Relaxed structures: P42/mnm MgTa2O6(101) on R3m InGaZnO4(11-20)

2 cells of MgTa2O6(101) on 2 of InGaZnO4(11-20), with [010] along [2-201]; the film is strained by +1.6% and −0.3% in the plane and −0.5% along its normal. The learned potential PET-MAD placed the film on the substrate, for up to three pairs of terminations. DFT then relaxed up to 6 Å on each side of the interface, with the rest of the substrate held and the rest of the film rigid, and the same atoms of each slab alone.

The interface (22 Ga, 22 In, 20 Mg, 208 O, 40 Ta and 22 Zn atoms), relaxed in r2SCAN+rVV10:
334
Lattice="-3.822 8.5737 0 -11.4659 0 0 0 0 53.76" pbc="T T F"
O -13.31 4.18 7.218
O -7.577 4.18 7.218
O -13.363 7.833 7.248
O -7.63 7.833 7.248
O -11.153 2.14 7.328
O -5.42 2.14 7.328
O -9.683 5.733 7.361
O -3.95 5.733 7.361
In -9.531 3.436 7.476
In -3.798 3.436 7.476
Ga -13.57 6.018 7.489
Ga -7.837 6.018 7.489
Zn -11.1 0.28 7.587
Zn -5.367 0.28 7.587
O -8.553 2 8.888
O -2.82 2 8.888
In -12.398 3.05 8.889
In -6.665 3.05 8.889
O -10.439 8.067 8.856
O -4.706 8.067 8.856
Zn -12.371 8.566 8.87
Zn -6.638 8.566 8.87
O -12.428 6.097 9.033
Ga -10.542 6.088 8.97
O -6.695 6.097 9.033
Ga -4.809 6.088 8.97
O -10.586 4.138 9.202
O -4.853 4.138 9.202
O -11.488 1.94 10.618
O -5.755 1.94 10.618
In -9.554 2.963 10.645
In -3.821 2.963 10.645
O -7.678 4.095 10.612
O -1.945 4.095 10.612
Ga -13.383 6.053 10.65
Ga -7.65 6.053 10.65
O -9.55 6.177 10.627
O -3.817 6.177 10.627
O -13.33 8.072 10.582
O -7.597 8.072 10.582
Zn -15.267 8.552 10.639
Zn -9.534 8.552 10.639
Zn -8.599 0.006 12.275
Zn -2.866 0.006 12.275
O -8.599 1.974 12.275
O -2.866 1.974 12.275
In -12.421 3.033 12.275
In -6.688 3.033 12.275
O -10.51 4.107 12.275
O -4.777 4.107 12.275
O -12.421 6.074 12.275
Ga -10.51 6.055 12.275
O -6.688 6.074 12.275
Ga -4.777 6.055 12.275
O -10.51 8.024 12.275
O -4.777 8.024 12.275
Zn -11.466 0.006 13.93
Zn -5.733 0.006 13.93
O -11.466 1.974 13.93
O -5.733 1.974 13.93
In -9.555 3.033 13.93
In -3.822 3.033 13.93
O -7.644 4.107 13.93
O -1.911 4.107 13.93
Ga -13.377 6.055 13.93
O -9.555 6.074 13.93
Ga -7.644 6.055 13.93
O -3.822 6.074 13.93
O -13.377 8.024 13.93
O -7.644 8.024 13.93
Zn -8.599 0.006 15.585
Zn -2.866 0.006 15.585
O -8.599 1.974 15.585
O -2.866 1.974 15.585
In -12.421 3.033 15.585
In -6.688 3.033 15.585
O -10.51 4.107 15.585
O -4.777 4.107 15.585
O -12.421 6.074 15.585
Ga -10.51 6.055 15.585
O -6.688 6.074 15.585
Ga -4.777 6.055 15.585
O -10.51 8.024 15.585
O -4.777 8.024 15.585
Zn -11.466 0.006 17.24
Zn -5.733 0.006 17.24
O -11.466 1.974 17.24
O -5.733 1.974 17.24
In -9.555 3.033 17.24
In -3.822 3.033 17.24
O -7.644 4.107 17.24
O -1.911 4.107 17.24
Ga -13.377 6.055 17.24
O -9.555 6.074 17.24
Ga -7.644 6.055 17.24
O -3.822 6.074 17.24
O -13.377 8.024 17.24
O -7.644 8.024 17.24
Zn -8.599 0.006 18.895
Zn -2.866 0.006 18.895
O -8.599 1.974 18.895
O -2.866 1.974 18.895
In -12.421 3.033 18.895
In -6.688 3.033 18.895
O -10.51 4.107 18.895
O -4.777 4.107 18.895
O -12.421 6.074 18.895
Ga -10.51 6.055 18.895
O -6.688 6.074 18.895
Ga -4.777 6.055 18.895
O -10.51 8.024 18.895
O -4.777 8.024 18.895
O -7.722 4.132 20.444
Zn -11.445 0.015 20.511
Zn -5.698 0.032 20.523
O -11.485 1.976 20.535
In -9.584 3.016 20.493
O -3.817 6.014 20.54
Ga -7.647 6.09 20.545
O -13.386 8.01 20.526
O -5.748 2.008 20.578
In -3.819 3.021 20.573
O -1.904 4.1 20.577
Ga -13.357 6.048 20.555
O -9.552 6.136 20.569
O -7.584 8.047 20.607
O -8.497 1.879 22.009
In -6.788 3.222 22.121
O -12.249 6.176 22.11
O -4.808 7.959 22.117
O -4.849 4.037 22.22
O -10.435 4.086 22.208
O -6.712 5.799 22.187
Ga -4.779 6.042 22.201
Zn -12.293 8.483 22.163
Zn -2.788 0.13 22.275
O -2.935 2.085 22.346
In -12.421 3.045 22.25
Ga -10.395 6.031 22.289
O -10.321 8.162 22.285
In -9.636 2.652 23.605
Zn -15.119 8.499 23.582
O -11.5 1.802 23.66
O -3.682 5.931 23.714
Zn -9.039 8.449 23.657
Ga -13.2 6.143 23.838
O -13.32 8.013 23.76
In -3.572 3.718 23.879
O -7.861 3.829 23.863
O -13.084 4.244 23.864
Ga -7.628 5.948 23.862
O -7.263 7.822 23.873
O -9.503 6.245 23.951
O -4.883 3.078 25.267
O -12.03 6.254 25.395
O -9.34 1.901 25.529
O -6.952 5.454 25.53
O -5.421 0.394 25.556
Mg -10.186 7.182 25.717
Mg -7.843 3.468 25.838
Ta -4.915 1.863 26.659
O -0.351 0.633 26.788
O -2.358 4.799 26.908
O -3.026 1.686 27.024
O -6.913 2.192 27.009
O -8.867 6.437 27.04
Ta -10.421 1.936 27.057
O -9.55 3.771 27.129
O -4.89 6.075 27.19
Ta -12.563 6.251 27.219
Ta -6.732 6.279 27.203
O -11.444 7.914 27.237
O -4.776 3.496 28.128
O -6.71 7.939 28.103
Ta -1.659 1.012 28.215
O -9.374 1.07 28.268
Ta -3.668 5.008 28.305
O -11.332 5.342 28.295
O -5.388 0.71 28.425
Ta -7.255 0.862 28.43
O -11.904 2.556 28.366
Ta -9.341 5.205 28.44
O -13.918 6.832 28.412
O -7.308 4.986 28.471
O -4.48 8.443 29.596
O -7.435 2.368 29.699
O -2.487 4.171 29.667
O -9.341 6.691 29.703
O -2.823 1.467 29.799
Mg -11.839 4.011 29.815
Mg -6.073 3.964 29.783
Mg -13.762 8.326 29.786
Mg -7.97 8.387 29.769
O -9.726 3.927 29.893
O -4.787 5.657 29.872
O -11.642 8.232 29.912
O -6.802 7.284 31.038
O -9.887 1.367 31.056
Ta -2.877 2.91 31.142
O -4.878 2.972 31.051
O -11.784 5.649 31.067
Ta -4.801 7.204 31.093
Ta -8.612 2.916 31.185
Ta -10.532 7.215 31.195
O -5.507 0.203 31.343
O -12.381 2.76 31.334
O -7.418 4.49 31.343
O -14.292 7.047 31.334
O -0.88 0.201 32.36
O -7.383 1.929 32.367
O -2.792 4.488 32.36
O -9.294 6.216 32.367
Ta -11.149 1.772 32.537
Ta -5.411 1.781 32.548
Ta -13.06 6.058 32.537
Ta -7.322 6.068 32.548
O -9.887 3.325 32.647
O -11.798 7.612 32.647
O -3.414 1.71 32.656
O -5.325 5.997 32.656
O -10.048 0.736 33.818
O -5.459 3.303 33.817
O -11.959 5.022 33.818
O -7.37 7.589 33.817
Mg -7.927 0.647 33.935
Mg -2.197 0.65 33.935
Mg -9.838 4.934 33.935
Mg -4.108 4.937 33.935
O -5.814 0.562 34.051
O -12.314 2.285 34.051
O -7.724 4.849 34.051
O -14.225 6.572 34.051
O -7.888 2.26 35.22
O -2.895 3.873 35.213
O -9.799 6.547 35.22
O -4.806 8.16 35.213
Ta -12.358 3.807 35.32
Ta -6.622 3.812 35.332
Ta -14.269 8.094 35.32
Ta -8.533 8.098 35.332
O -3.517 1.096 35.511
O -10.391 3.653 35.502
O -5.428 5.383 35.511
O -12.302 7.939 35.502
O -10.357 1.094 36.527
O -5.393 2.822 36.534
O -12.268 5.38 36.527
O -7.304 7.109 36.534
Ta -9.159 2.664 36.705
Ta -3.421 2.674 36.715
Ta -11.07 6.951 36.705
Ta -5.332 6.96 36.715
O -1.424 2.603 36.823
O -7.898 4.217 36.815
O -3.335 6.89 36.823
O -9.809 8.504 36.815
O -8.059 1.628 37.986
O -3.469 4.195 37.984
O -9.97 5.915 37.986
O -5.38 8.482 37.984
Mg -11.674 1.543 38.103
Mg -5.937 1.539 38.103
Mg -13.585 5.829 38.103
Mg -7.848 5.826 38.103
O -3.824 1.455 38.219
O -10.324 3.178 38.218
O -5.735 5.742 38.219
O -12.235 7.465 38.218
O -10.46 0.479 39.38
O -5.899 3.153 39.388
O -12.371 4.766 39.38
O -7.81 7.44 39.388
Ta -8.457 0.413 39.488
Ta -2.721 0.417 39.499
Ta -10.368 4.7 39.488
Ta -4.632 4.704 39.499
O -6.49 0.258 39.669
O -1.527 1.989 39.679
O -8.401 4.545 39.669
O -3.438 6.276 39.679
O -8.367 1.986 40.695
O -3.403 3.715 40.702
O -10.278 6.273 40.695
O -5.314 8.002 40.702
Ta -12.898 3.566 40.883
Ta -7.169 3.557 40.872
Ta -9.08 7.844 40.872
Ta -14.809 7.853 40.883
O -3.989 0.815 40.984
O -10.899 3.484 40.977
O -5.9 5.101 40.984
O -12.81 7.771 40.977
O -11.023 0.807 42.12
O -12.934 5.094 42.12
O -6.089 2.537 42.2
O -8 6.824 42.2
O -1.87 2.33 42.331
Mg -9.632 2.421 42.257
Mg -3.99 2.365 42.252
O -3.781 6.617 42.331
Mg -11.543 6.707 42.257
Mg -5.901 6.652 42.252
O -8.322 4.123 42.395
O -10.233 8.409 42.395
O -3.851 3.975 43.513
O -5.762 8.262 43.513
Ta -0.764 1.339 43.615
Ta -2.675 5.626 43.615
O -8.494 1.498 43.667
O -11.014 2.922 43.731
O -10.405 5.785 43.667
O -12.925 7.208 43.731
Ta -6.509 1.298 43.761
Ta -8.42 5.585 43.761
O -4.512 1.149 44.022
O -6.423 5.436 44.022
O -10.953 0.536 44.816
O -12.864 4.823 44.816
O -6.3 2.856 44.947
Ta -5.07 4.262 44.934
O -8.211 7.143 44.947
Ta -6.981 8.549 44.934
O -2.029 1.806 44.998
Ta -10.898 4.279 45.005
O -3.94 6.093 44.998
Ta -12.809 8.566 45.005
O -7.091 0.12 45.214
O -9.002 4.407 45.214
Mg -2.071 3.439 46.14
Mg -3.982 7.726 46.14
O -4.001 3.81 46.363
O -5.912 8.097 46.363
O -11.57 3.576 46.546
O -13.481 7.863 46.546

The strained slab of P42/mnm MgTa2O6(101) alone (20 Mg, 120 O and 40 Ta atoms), relaxed in r2SCAN+rVV10:
180
Lattice="-3.822 8.5737 0 -11.4659 0 0 0 0 34.56" pbc="T T F"
O -9.53 1.929 6.746
O -11.441 6.216 6.746
O -5.181 0.686 6.925
O -7.093 4.974 6.925
Mg -8.114 3.299 7.154
Mg -10.025 7.586 7.154
O -0.387 0.559 8.071
O -2.298 4.846 8.071
Ta -4.852 1.808 8.341
Ta -10.503 1.906 8.286
O -6.918 2.186 8.3
Ta -6.763 6.095 8.341
Ta -12.414 6.193 8.286
O -8.829 6.472 8.3
O -2.966 1.802 8.359
O -4.877 6.088 8.359
O -9.587 3.729 8.485
O -11.498 8.016 8.485
O -4.787 3.604 9.275
O -6.698 7.891 9.275
Ta -1.667 0.904 9.501
Ta -3.578 5.191 9.501
O -9.412 1.084 9.553
O -11.949 2.522 9.628
O -11.323 5.371 9.553
O -13.861 6.809 9.627
Ta -7.429 0.92 9.709
Ta -9.34 5.206 9.709
O -5.409 0.713 9.776
O -7.32 5 9.776
O -2.54 4.145 10.883
O -4.451 8.432 10.883
O -7.441 2.414 10.967
Mg -11.867 4.001 11.038
Mg -6.041 4.016 11.04
O -9.352 6.701 10.967
Mg -13.778 8.288 11.038
Mg -7.952 8.303 11.04
O -2.852 1.404 11.093
O -4.763 5.691 11.093
O -9.735 3.963 11.182
O -11.646 8.25 11.182
O -9.89 1.365 12.318
O -4.889 2.971 12.3
O -11.801 5.651 12.318
O -6.8 7.258 12.3
Ta -2.887 2.9 12.375
Ta -4.798 7.187 12.375
Ta -8.627 2.925 12.461
Ta -10.538 7.212 12.461
O -5.515 0.198 12.605
O -12.389 2.754 12.596
O -7.426 4.484 12.605
O -14.3 7.041 12.596
O -0.889 0.195 13.622
O -7.391 1.924 13.629
O -2.799 4.482 13.622
O -9.302 6.211 13.629
Ta -11.157 1.766 13.799
Ta -5.419 1.775 13.809
Ta -13.068 6.053 13.799
Ta -7.33 6.062 13.809
O -3.422 1.704 13.918
O -9.895 3.319 13.909
O -5.333 5.991 13.918
O -11.806 7.606 13.909
O -10.056 0.73 15.08
O -5.467 3.297 15.079
O -11.967 5.017 15.08
O -7.378 7.584 15.079
Mg -7.935 0.641 15.197
Mg -2.205 0.644 15.197
Mg -9.846 4.928 15.197
Mg -4.116 4.931 15.197
O -5.822 0.557 15.313
O -12.322 2.279 15.312
O -7.732 4.844 15.313
O -14.233 6.566 15.312
O -7.896 2.255 16.482
O -2.903 3.868 16.475
O -9.807 6.542 16.482
O -4.814 8.155 16.475
Ta -12.366 3.802 16.582
Ta -6.63 3.806 16.594
Ta -14.277 8.089 16.582
Ta -8.541 8.093 16.594
O -3.525 1.09 16.773
O -10.399 3.647 16.763
O -5.436 5.377 16.773
O -12.31 7.934 16.763
O -10.365 1.088 17.789
O -5.401 2.816 17.796
O -12.276 5.375 17.789
O -7.312 7.103 17.796
Ta -9.167 2.659 17.967
Ta -3.429 2.668 17.977
Ta -11.078 6.946 17.967
Ta -5.34 6.955 17.977
O -1.432 2.597 18.085
O -7.905 4.212 18.076
O -3.343 6.884 18.085
O -9.816 8.499 18.076
O -8.067 1.623 19.247
O -3.477 4.19 19.246
O -9.978 5.91 19.247
O -5.388 8.476 19.246
Mg -11.682 1.537 19.364
Mg -5.945 1.534 19.365
Mg -13.592 5.824 19.364
Mg -7.856 5.821 19.365
O -3.832 1.45 19.481
O -10.332 3.172 19.48
O -5.743 5.736 19.481
O -12.243 7.459 19.48
O -10.468 0.474 20.642
O -5.907 3.147 20.65
O -12.379 4.761 20.642
O -7.818 7.434 20.65
Ta -8.465 0.408 20.75
Ta -10.376 4.694 20.75
Ta -2.729 0.412 20.761
Ta -4.64 4.699 20.761
O -6.498 0.253 20.931
O -1.535 1.983 20.941
O -8.409 4.54 20.931
O -3.446 6.27 20.941
O -8.375 1.981 21.957
O -3.411 3.709 21.964
O -10.286 6.268 21.957
O -5.322 7.996 21.964
Ta -12.906 3.561 22.145
Ta -7.177 3.551 22.134
Ta -14.817 7.848 22.145
Ta -9.088 7.838 22.134
O -3.997 0.809 22.246
O -10.907 3.478 22.239
O -5.908 5.096 22.246
O -12.818 7.765 22.239
O -11.031 0.801 23.382
O -12.942 5.088 23.382
Mg -9.64 2.415 23.519
Mg -3.998 2.359 23.514
O -6.097 2.532 23.462
Mg -5.909 6.646 23.514
Mg -11.551 6.702 23.519
O -8.008 6.818 23.462
O -1.878 2.325 23.593
O -3.789 6.612 23.593
O -8.33 4.117 23.657
O -10.241 8.404 23.657
O -3.859 3.97 24.775
O -5.77 8.257 24.775
Ta -0.772 1.333 24.877
O -8.502 1.493 24.929
Ta -2.683 5.62 24.877
O -10.413 5.78 24.929
Ta -6.517 1.293 25.023
O -11.022 2.916 24.993
Ta -8.428 5.579 25.023
O -12.933 7.203 24.993
O -4.52 1.143 25.283
O -6.431 5.43 25.283
O -10.961 0.53 26.078
O -12.872 4.817 26.078
O -6.309 2.85 26.208
Ta -5.078 4.256 26.196
O -8.22 7.137 26.208
Ta -6.989 8.543 26.196
O -2.037 1.8 26.26
Ta -10.906 4.273 26.267
O -3.948 6.087 26.26
Ta -12.817 8.56 26.267
O -7.099 0.115 26.476
O -9.01 4.402 26.476
Mg -2.079 3.433 27.402
Mg -3.99 7.72 27.402
O -4.009 3.804 27.625
O -5.92 8.091 27.625
O -11.578 3.571 27.808
O -13.489 7.857 27.808
